Relaxed structures from a DFT study of these cases:
- the Ru-B pair (Ru on Cu's site and interstitial B) in Cu (Fm-3m); 108-site supercell
- Ru on Cu's site in Cu (Fm-3m); 108-site supercell
- interstitial B in Cu (Fm-3m); 108-site supercell

They can include metastable forms, forms that only their symmetry keeps from distorting, and reference structures, such as a clean host or a free molecule. Many lattices were held, and may come from another functional. Learned potentials proposed many of the starting structures, and made any amorphous part.

A supercell with Ru in place of Cu and interstitial B (1 B, 107 Cu and 1 Ru atoms), relaxed in r2SCAN:
109
Lattice="0 0 10.7158 10.7158 0 0 0 10.7158 0" pbc="T T T"
Cu 1.786 0 1.783
Cu 5.179 0 1.794
B 7.144 0 1.805
Cu 9.109 0 1.794
Cu 0.038 1.819 1.79
Cu 3.534 1.819 1.79
Cu 7.144 1.965 1.794
Cu 1.786 3.59 1.793
Cu 5.325 3.61 1.79
Cu 8.963 3.61 1.79
Cu 0.018 5.358 1.793
Cu 3.554 5.358 1.793
Cu 7.144 5.358 1.783
Cu 1.786 7.125 1.793
Cu 5.325 7.106 1.79
Cu 8.963 7.106 1.79
Cu 7.144 8.751 1.794
Cu 0.038 8.896 1.79
Cu 3.534 8.896 1.79
Cu 0.031 0 3.598
Cu 3.541 0 3.598
Cu 1.786 1.8 3.588
Cu 5.345 1.799 3.587
Cu 8.943 1.799 3.587
Cu 0.005 3.577 3.583
Cu 3.567 3.577 3.583
Cu 7.144 3.603 3.598
Cu 1.786 5.358 3.582
Cu 5.344 5.358 3.588
Cu 8.943 5.358 3.588
Cu 0.005 7.138 3.583
Cu 3.567 7.138 3.583
Cu 7.144 7.113 3.598
Cu 1.786 8.916 3.588
Cu 5.345 8.917 3.587
Cu 8.943 8.917 3.587
Cu 7.144 0 3.74
Cu 1.786 0 5.364
Cu 5.332 0 5.393
Cu 8.956 0 5.393
Cu 0.005 1.794 5.364
Cu 3.567 1.794 5.364
Cu 7.144 1.812 5.393
Cu 1.786 3.578 5.359
Cu 5.349 3.577 5.364
Cu 8.938 3.577 5.364
Cu 0.007 5.358 5.359
Cu 3.565 5.358 5.359
Cu 7.144 5.358 5.364
Cu 1.786 7.137 5.359
Cu 5.349 7.139 5.364
Cu 8.938 7.139 5.364
Cu 0.005 8.921 5.364
Cu 3.567 8.921 5.364
Cu 7.144 8.904 5.393
Cu 0.025 0 7.135
Cu 3.547 0 7.135
Cu 1.786 1.798 7.134
Cu 5.343 1.801 7.146
Cu 8.945 1.801 7.146
Cu 0.008 3.58 7.136
Cu 3.564 3.58 7.136
Cu 7.144 3.597 7.135
Cu 1.786 5.358 7.134
Cu 5.346 5.358 7.134
Cu 8.942 5.358 7.134
Cu 0.008 7.135 7.136
Cu 3.564 7.135 7.136
Cu 7.144 7.119 7.135
Cu 1.786 8.918 7.134
Cu 5.343 8.915 7.146
Cu 8.945 8.915 7.146
Cu 7.144 0 7.154
Cu 1.786 0 8.913
Cu 5.297 0 8.89
Cu 8.99 0 8.89
Cu 0.023 1.803 8.914
Cu 3.549 1.803 8.914
Cu 7.144 1.847 8.89
Cu 1.786 3.584 8.917
Cu 5.34 3.595 8.914
Cu 8.947 3.595 8.914
Cu 0.012 5.358 8.917
Cu 3.56 5.358 8.917
Cu 7.144 5.358 8.913
Cu 1.786 7.132 8.917
Cu 5.34 7.121 8.914
Cu 8.947 7.121 8.914
Cu 0.023 8.912 8.914
Cu 3.549 8.912 8.914
Cu 7.144 8.869 8.89
Ru 7.144 0 10.609
Cu 0.03 0 10.689
Cu 3.542 0 10.689
Cu 1.786 1.801 10.705
Cu 5.312 1.832 10.692
Cu 8.976 1.832 10.692
Cu 0.018 3.59 10.709
Cu 3.554 3.59 10.709
Cu 7.144 3.602 10.689
Cu 1.786 5.358 10.709
Cu 5.343 5.358 10.705
Cu 8.945 5.358 10.705
Cu 0.018 7.126 10.709
Cu 3.554 7.126 10.709
Cu 7.144 7.114 10.689
Cu 1.786 8.915 10.705
Cu 5.312 8.884 10.692
Cu 8.976 8.884 10.692

A supercell with Ru in place of Cu and interstitial B (1 B, 107 Cu and 1 Ru atoms), relaxed in r2SCAN:
109
Lattice="0 0 10.7158 10.7158 0 0 0 10.7158 0" pbc="T T T"
Ru 7.171 0 0.025
Cu 10.677 0 0.036
Cu 1.779 1.792 0.007
Cu 5.351 1.823 0.014
Cu 8.95 1.821 0.014
Cu 0.005 3.584 0.007
Cu 3.568 3.606 0.026
Cu 7.152 3.582 0.007
Cu 1.777 5.358 0.012
Cu 5.369 5.358 0.014
Cu 8.936 5.358 0.009
Cu 0.005 7.132 0.007
Cu 3.568 7.11 0.026
Cu 7.152 7.134 0.007
Cu 1.779 8.924 0.007
Cu 5.351 8.893 0.014
Cu 8.95 8.894 0.014
Cu 3.588 0 0.149
Cu 1.764 0 1.814
Cu 5.369 0 1.838
Cu 8.952 0 1.827
Cu 0.004 1.798 1.796
Cu 3.567 1.815 1.82
Cu 7.15 1.818 1.815
Cu 1.781 3.579 1.793
Cu 5.361 3.588 1.801
Cu 8.938 3.585 1.798
Cu 0 5.358 1.795
Cu 3.567 5.358 1.803
Cu 7.153 5.358 1.796
Cu 1.781 7.137 1.793
Cu 5.361 7.128 1.801
Cu 8.938 7.131 1.798
Cu 0.004 8.918 1.796
Cu 3.567 8.901 1.82
Cu 7.15 8.898 1.815
Cu 3.568 0 3.581
Cu 7.16 0 3.573
Cu 10.714 0 3.583
Cu 1.774 1.8 3.575
Cu 5.365 1.806 3.58
Cu 8.938 1.801 3.579
Cu 0 3.58 3.575
Cu 3.566 3.588 3.574
Cu 7.152 3.586 3.581
Cu 1.775 5.358 3.573
Cu 5.362 5.358 3.577
Cu 8.938 5.358 3.577
Cu 0 7.136 3.575
Cu 3.566 7.128 3.574
Cu 7.152 7.13 3.581
Cu 1.774 8.916 3.575
Cu 5.365 8.91 3.58
Cu 8.938 8.915 3.579
Cu 1.765 0 5.334
Cu 5.387 0 5.324
Cu 8.93 0 5.342
Cu 3.567 1.816 5.327
Cu 3.566 5.358 5.343
Cu 3.567 8.9 5.327
Cu 7.151 1.796 5.351
Cu 10.713 1.796 5.353
Cu 1.778 3.578 5.354
Cu 5.36 3.583 5.35
Cu 8.936 3.581 5.353
Cu 7.152 5.358 5.354
Cu 10.714 5.358 5.353
Cu 1.778 7.138 5.354
Cu 5.36 7.133 5.35
Cu 8.936 7.135 5.353
Cu 7.151 8.92 5.351
Cu 10.713 8.92 5.353
Cu 3.583 0 6.984
Cu 7.172 0 7.118
Cu 10.686 0 7.104
Cu 1.776 1.795 7.135
Cu 5.365 1.807 7.119
Cu 8.933 1.804 7.124
Cu 3.569 3.603 7.115
Cu 7.15 3.584 7.131
Cu 10.713 3.58 7.135
Cu 1.774 5.358 7.129
Cu 5.366 5.358 7.125
Cu 8.935 5.358 7.132
Cu 3.569 7.113 7.115
Cu 7.15 7.132 7.131
Cu 10.713 7.136 7.135
Cu 1.776 8.921 7.135
Cu 5.365 8.909 7.119
Cu 8.933 8.912 7.124
Cu 1.589 0 8.932
B 3.511 0 8.92
Cu 5.459 0 8.898
Cu 8.96 0 8.909
Cu 7.168 1.821 8.911
Cu 10.685 1.825 8.925
Cu 3.569 1.945 8.926
Cu 1.759 3.605 8.926
Cu 5.38 3.61 8.922
Cu 8.93 3.592 8.925
Cu 3.568 5.358 8.926
Cu 7.158 5.358 8.927
Cu 10.704 5.358 8.926
Cu 1.759 7.111 8.926
Cu 5.38 7.105 8.922
Cu 8.93 7.124 8.925
Cu 3.569 8.771 8.926
Cu 7.168 8.894 8.911
Cu 10.685 8.891 8.925
